Relaxed structures from a DFT study of these cases:
- Au (Fm-3m)
- pseudomorphic Au on V(100)

They can include metastable forms and reference structures, such as a clean host or a free molecule. Learned potentials proposed many of the starting structures, and made any amorphous part.

Whole layers (AuV10, net moment 1 μB), relaxed in r2SCAN+rVV10 with the first 2 atoms held:
11
Lattice="2.9752 0 0 0 2.9752 0 0 0 35.4" pbc="T T F"
V 0 0 2
V 1.488 1.488 3.488
V 2.971 0 4.963
V 1.474 1.488 6.472
V 2.952 0 7.952
V 1.46 1.488 9.437
V 2.955 0 10.918
V 1.491 1.488 12.441
V 0.042 0 13.896
V 1.618 1.488 15.305
Au 0.119 0 17.023

Whole layers (AuV10), relaxed in PBEsol with the first 2 atoms held:
11
Lattice="2.9587 0 0 0 2.9587 0 0 0 35.2035" pbc="T T F"
V 0 0 1.989
V 1.479 1.479 3.468
V 0 0 4.905
V 1.48 1.479 6.423
V 0.001 0 7.893
V 1.482 1.479 9.37
V 0.005 0 10.84
V 1.487 1.479 12.363
V 0.009 0 13.807
V 1.491 1.479 15.2
Au 0.012 0 16.901

Whole layers (AuV10), relaxed in rev-vdW-DF2 with the first 2 atoms held:
11
Lattice="2.976 0 0 0 2.976 0 0 0 35.4096" pbc="T T F"
V 0 0 2
V 1.488 1.488 3.489
V 2.975 0 4.935
V 1.483 1.488 6.462
V 2.966 0 7.94
V 1.477 1.488 9.427
V 2.968 0 10.903
V 1.486 1.488 12.435
V 0.003 0 13.892
V 1.497 1.488 15.285
Au 0.009 0 17.022

Whole layers (AuV10, net moment 0.5 μB), relaxed in RPBE with the first 2 atoms held:
11
Lattice="3.0213 0 0 0 3.0213 0 0 0 35.9483" pbc="T T F"
V 0 0 2.031
V 1.511 1.511 3.542
V 0 0 5.019
V 1.51 1.511 6.56
V 3.021 0 8.062
V 1.511 1.511 9.572
V 0.001 0 11.072
V 1.515 1.511 12.624
V 0.007 0 14.106
V 1.521 1.511 15.515
Au 0.01 0 17.282

Whole layers (Au2V10), relaxed in PBEsol with the first 2 atoms held:
12
Lattice="2.9587 0 0 0 2.9587 0 0 0 35.2035" pbc="T T F"
V 0 0 1.989
V 1.479 1.479 3.468
V 0 0 4.904
V 1.479 1.48 6.421
V 0.001 0.001 7.895
V 1.481 1.482 9.371
V 0.002 0.003 10.836
V 1.482 1.483 12.369
V 0.003 0.005 13.805
V 1.483 1.486 15.196
Au 0.004 0.007 16.915
Au 1.483 1.487 18.87

Whole layers (Au2V10), relaxed in rev-vdW-DF2 with the first 2 atoms held:
12
Lattice="2.976 0 0 0 2.976 0 0 0 35.4096" pbc="T T F"
V 0 0 2
V 1.488 1.488 3.489
V 0.003 0 4.935
V 1.496 1.488 6.46
V 0.015 0 7.942
V 1.508 1.488 9.427
V 0.021 0 10.899
V 1.503 1.488 12.44
V 0.002 0 13.886
V 1.468 1.488 15.282
Au 2.958 0 17.027
Au 1.469 1.488 19.039

Whole layers (Au2V10, net moment 0.5 μB), relaxed in RPBE with the first 2 atoms held:
12
Lattice="3.0213 0 0 0 3.0213 0 0 0 35.9483" pbc="T T F"
V 0 0 2.031
V 1.511 1.511 3.542
V 0.001 0 5.018
V 1.513 1.511 6.558
V 0.004 0 8.063
V 1.517 1.51 9.571
V 0.007 0 11.066
V 1.516 1.51 12.628
V 0.001 0 14.099
V 1.503 1.51 15.511
Au 3.013 0 17.28
Au 1.503 1.511 19.321

Whole layers (Au2V10, net moment 0.5 μB), relaxed in r2SCAN+rVV10 with the first 2 atoms held:
12
Lattice="2.9752 0 0 0 2.9752 0 0 0 35.4" pbc="T T F"
V 0 0 2
V 1.488 1.488 3.488
V 2.972 0 4.964
V 1.479 1.488 6.473
V 2.96 0 7.957
V 1.467 1.488 9.442
V 2.952 0 10.915
V 1.465 1.488 12.456
V 2.958 0 13.906
V 1.48 1.488 15.287
Au 2.968 0 17.001
Au 1.48 0 19.322

Whole layers (Au2V10, net moment 1 μB), relaxed in r2SCAN+rVV10 with the first 2 atoms held:
12
Lattice="2.9752 0 0 0 2.9752 0 0 0 35.4" pbc="T T F"
V 0 0 2
V 1.488 1.488 3.488
V 2.974 0 4.961
V 1.486 1.488 6.473
V 2.973 0 7.951
V 1.487 1.488 9.438
V 0.005 0 10.921
V 1.502 1.488 12.431
V 0.023 0 13.905
V 1.525 1.488 15.305
Au 0.036 1.488 17.51
Au 1.523 0 19.514

Whole layers (Au2V10, net moment 1 μB), relaxed in r2SCAN+rVV10 with the first 2 atoms held:
12
Lattice="2.9752 0 0 0 2.9752 0 0 0 35.4" pbc="T T F"
V 0 0 2
V 1.488 1.488 3.488
V 0 0 4.961
V 1.488 1.488 6.473
V 0.003 0 7.952
V 1.497 1.488 9.437
V 0.019 0 10.921
V 1.52 1.488 12.435
V 0.045 0 13.904
V 1.553 1.488 15.319
Au 0.062 1.488 17.492
Au 1.549 1.488 19.861

Whole layers (Au2V10, net moment 0.5 μB), relaxed in r2SCAN+rVV10 with the first 2 atoms held:
12
Lattice="2.9752 0 0 0 2.9752 0 0 0 35.4" pbc="T T F"
V 0 0 2
V 1.488 1.488 3.488
V 0 0.001 4.963
V 1.489 1.49 6.473
V 0.003 0.006 7.956
V 1.493 1.499 9.439
V 0.009 0.019 10.913
V 1.499 1.518 12.454
V 0.015 0.043 13.9
V 1.508 1.551 15.29
Au 0.021 0.063 17.008
Au 1.508 1.55 18.977

Whole layers (Au2V10, net moment 0.5 μB), relaxed in r2SCAN+rVV10 with the first 2 atoms held:
12
Lattice="2.9752 0 0 0 2.9752 0 0 0 35.4" pbc="T T F"
V 0 0 2
V 1.488 1.488 3.488
V 2.97 2.972 4.962
V 1.473 1.48 6.472
V 2.95 2.961 7.956
V 1.453 1.468 9.438
V 2.933 2.952 10.912
V 1.439 1.464 12.453
V 2.922 2.954 13.899
V 1.427 1.471 15.288
Au 2.915 2.959 17.006
Au 1.427 1.471 18.975

Whole layers (Au2V10, net moment 0.4 μB), relaxed in r2SCAN+rVV10 with the first 2 atoms held:
12
Lattice="2.9752 0 0 0 2.9752 0 0 0 35.4" pbc="T T F"
V 0 0 2
V 1.488 1.488 3.488
V 0.001 2.973 4.964
V 1.49 1.481 6.475
V 0.004 2.964 7.959
V 1.492 1.47 9.442
V 0.006 2.953 10.916
V 1.495 1.462 12.458
V 0.01 2.947 13.905
V 1.503 1.457 15.293
Au 0.015 2.945 17.012
Au 1.503 1.457 18.98

Whole layers (Au3V10), relaxed in PBEsol with the first 2 atoms held:
13
Lattice="2.9587 0 0 0 2.9587 0 0 0 35.2035" pbc="T T F"
V 0 0 1.989
V 1.479 1.479 3.468
V 2.958 0 4.905
V 1.477 1.479 6.422
V 2.954 0 7.894
V 1.474 1.479 9.37
V 2.953 0 10.838
V 1.475 1.479 12.365
V 2.955 0 13.804
V 1.476 1.479 15.189
Au 2.955 0 16.873
Au 1.476 1.479 18.86
Au 2.955 0 20.789

Whole layers (Au3V10), relaxed in rev-vdW-DF2 with the first 2 atoms held:
13
Lattice="2.976 0 0 0 2.976 0 0 0 35.4096" pbc="T T F"
V 0 0 2.001
V 1.488 1.488 3.489
V 0.001 0 4.936
V 1.49 1.488 6.461
V 0.005 0 7.941
V 1.495 1.488 9.428
V 0.009 0 10.903
V 1.498 1.488 12.438
V 0.01 0 13.89
V 1.498 1.488 15.277
Au 0.01 0 16.991
Au 1.498 1.488 19.026
Au 0.01 0 21.015

Whole layers (Au3V10, net moment 0.5 μB), relaxed in RPBE with the first 2 atoms held:
13
Lattice="3.0213 0 0 0 3.0213 0 0 0 35.9483" pbc="T T F"
V 0 0 2.031
V 1.511 1.511 3.542
V 3.02 0 5.019
V 1.508 1.51 6.558
V 3.019 0 8.062
V 1.509 1.51 9.57
V 3.019 0 11.069
V 1.506 1.51 12.624
V 3.014 0 14.099
V 1.501 1.51 15.502
Au 3.011 0 17.234
Au 1.5 1.51 19.301
Au 3.011 0 21.318

Whole layers (Au3V10, net moment 0.4 μB), relaxed in r2SCAN+rVV10 with the first 2 atoms held:
13
Lattice="2.9752 0 0 0 2.9752 0 0 0 35.4" pbc="T T F"
V 0 0 2
V 1.488 1.488 3.488
V 2.972 0 4.963
V 1.479 1.488 6.473
V 2.961 0 7.956
V 1.469 1.488 9.439
V 2.952 0 10.915
V 1.46 1.488 12.451
V 2.943 0 13.9
V 1.446 1.488 15.286
Au 2.933 0 16.965
Au 1.444 1.488 18.941
Au 2.931 1.488 21.27

Whole layers (Au3V10, net moment 0.5 μB), relaxed in r2SCAN+rVV10 with the first 2 atoms held:
13
Lattice="2.9752 0 0 0 2.9752 0 0 0 35.4" pbc="T T F"
V 0 0 2
V 1.488 1.488 3.488
V 2.974 0 4.963
V 1.485 1.488 6.475
V 2.971 0 7.956
V 1.481 1.488 9.441
V 2.969 0 10.917
V 1.482 1.488 12.452
V 2.972 0 13.91
V 1.49 1.488 15.275
Au 0.002 0 16.974
Au 1.49 0 19.303
Au 0.002 1.488 21.243

Whole layers (Au3V10, net moment 0.4 μB), relaxed in r2SCAN+rVV10 with the first 2 atoms held:
13
Lattice="2.9752 0 0 0 2.9752 0 0 0 35.4" pbc="T T F"
V 0 0 2
V 1.488 1.488 3.488
V 0.001 0 4.963
V 1.49 1.488 6.474
V 0.002 0 7.957
V 1.489 1.488 9.441
V 0.001 0 10.916
V 1.49 1.488 12.452
V 0.006 0 13.906
V 1.499 1.488 15.278
Au 0.011 0 16.979
Au 1.499 0 19.292
Au 0.011 0 21.608

Whole layers (Au3V10, net moment 0.9 μB), relaxed in r2SCAN+rVV10 with the first 2 atoms held:
13
Lattice="2.9752 0 0 0 2.9752 0 0 0 35.4" pbc="T T F"
V 0 0 2
V 1.488 1.488 3.488
V 0.002 0 4.962
V 1.495 1.488 6.472
V 0.014 0 7.95
V 1.509 1.488 9.44
V 0.028 0 10.921
V 1.522 1.488 12.436
V 0.039 0 13.91
V 1.534 1.488 15.3
Au 0.046 1.488 17.516
Au 1.534 0 19.546
Au 0.046 1.488 21.479

Whole layers (Au3V10, net moment 0.9 μB), relaxed in r2SCAN+rVV10 with the first 2 atoms held:
13
Lattice="2.9752 0 0 0 2.9752 0 0 0 35.4" pbc="T T F"
V 0 0 2
V 1.488 1.488 3.488
V 2.973 0 4.961
V 1.48 1.488 6.472
V 2.96 0 7.95
V 1.465 1.488 9.441
V 2.946 0 10.922
V 1.455 1.488 12.435
V 2.942 0 13.912
V 1.455 1.488 15.299
Au 2.942 1.488 17.517
Au 1.455 0 19.53
Au 2.943 0 21.852

Whole layers (Au3V10, net moment 0.9 μB), relaxed in r2SCAN+rVV10 with the first 2 atoms held:
13
Lattice="2.9752 0 0 0 2.9752 0 0 0 35.4" pbc="T T F"
V 0 0 2
V 1.488 1.488 3.488
V 2.974 0 4.961
V 1.485 1.488 6.473
V 2.969 0 7.95
V 1.476 1.488 9.441
V 2.959 0 10.923
V 1.47 1.488 12.437
V 2.96 0 13.912
V 1.478 1.488 15.305
Au 2.965 1.488 17.506
Au 1.477 1.488 19.875
Au 2.964 0 21.808

Whole layers (Au3V10, net moment 0.9 μB), relaxed in r2SCAN+rVV10 with the first 2 atoms held:
13
Lattice="2.9752 0 0 0 2.9752 0 0 0 35.4" pbc="T T F"
V 0 0 2
V 1.488 1.488 3.488
V 2.974 0 4.961
V 1.484 1.488 6.473
V 2.969 0 7.95
V 1.477 1.488 9.44
V 2.96 0 10.923
V 1.467 1.488 12.435
V 2.95 0 13.911
V 1.456 1.488 15.305
Au 2.943 1.488 17.506
Au 1.455 1.488 19.853
Au 2.942 1.488 22.166

Whole layers (Au3V10, net moment 0.4 μB), relaxed in r2SCAN+rVV10 with the first 2 atoms held:
13
Lattice="2.9752 0 0 0 2.9752 0 0 0 35.4" pbc="T T F"
V 0 0 2
V 1.488 1.488 3.488
V 0.004 2.969 4.963
V 1.496 1.47 6.473
V 0.01 2.943 7.956
V 1.497 1.441 9.439
V 0.008 2.918 10.915
V 1.494 1.424 12.45
V 0.005 2.91 13.9
V 1.492 1.421 15.283
Au 0.004 2.908 16.962
Au 1.491 1.418 18.954
Au 0.003 2.905 20.896

Whole layers (AuV10, net moment 3.6 μB), relaxed in r2SCAN+rVV10 with the first 2 atoms held:
11
Lattice="2.9752 0 0 0 2.9752 0 0 0 35.4" pbc="T T F"
V 0 0 2
V 1.488 1.488 3.488
V 0.001 0 4.959
V 1.489 1.488 6.485
V 0.003 0 7.954
V 1.491 1.488 9.422
V 0.004 0 10.958
V 1.492 1.488 12.428
V 0.006 0 13.774
Au 1.494 1.488 15.541
V 0.006 0 17.348

Whole layers (AuV10, net moment 3.1 μB), relaxed in PBEsol with the first 2 atoms held:
11
Lattice="2.9587 0 0 0 2.9587 0 0 0 35.2035" pbc="T T F"
V 0 0 1.989
V 1.479 1.479 3.468
V 0 0 4.9
V 1.479 1.479 6.431
V 0.001 0 7.893
V 1.482 1.479 9.348
V 0.003 0 10.879
V 1.482 1.479 12.333
V 0.002 0 13.686
Au 1.481 1.479 15.454
V 0.002 0 17.22

Whole layers (AuV10, net moment 3.2 μB), relaxed in rev-vdW-DF2 with the first 2 atoms held:
11
Lattice="2.976 0 0 0 2.976 0 0 0 35.4096" pbc="T T F"
V 0 0 2
V 1.488 1.488 3.489
V 0 0 4.93
V 1.488 1.488 6.468
V 0 0 7.94
V 1.489 1.488 9.403
V 0.001 0 10.941
V 1.489 1.488 12.406
V 0.001 0 13.767
Au 1.488 1.488 15.561
V 0 0 17.368

Whole layers (AuV10, net moment 3.7 μB), relaxed in RPBE with the first 2 atoms held:
11
Lattice="3.0213 0 0 0 3.0213 0 0 0 35.9483" pbc="T T F"
V 0 0 2.031
V 1.511 1.511 3.542
V 0 0 5.013
V 1.511 1.511 6.566
V 0.001 0 8.059
V 1.512 1.511 9.548
V 0.002 0 11.107
V 1.513 1.511 12.596
V 0.002 0 13.972
Au 1.513 1.511 15.791
V 0.002 0 17.617
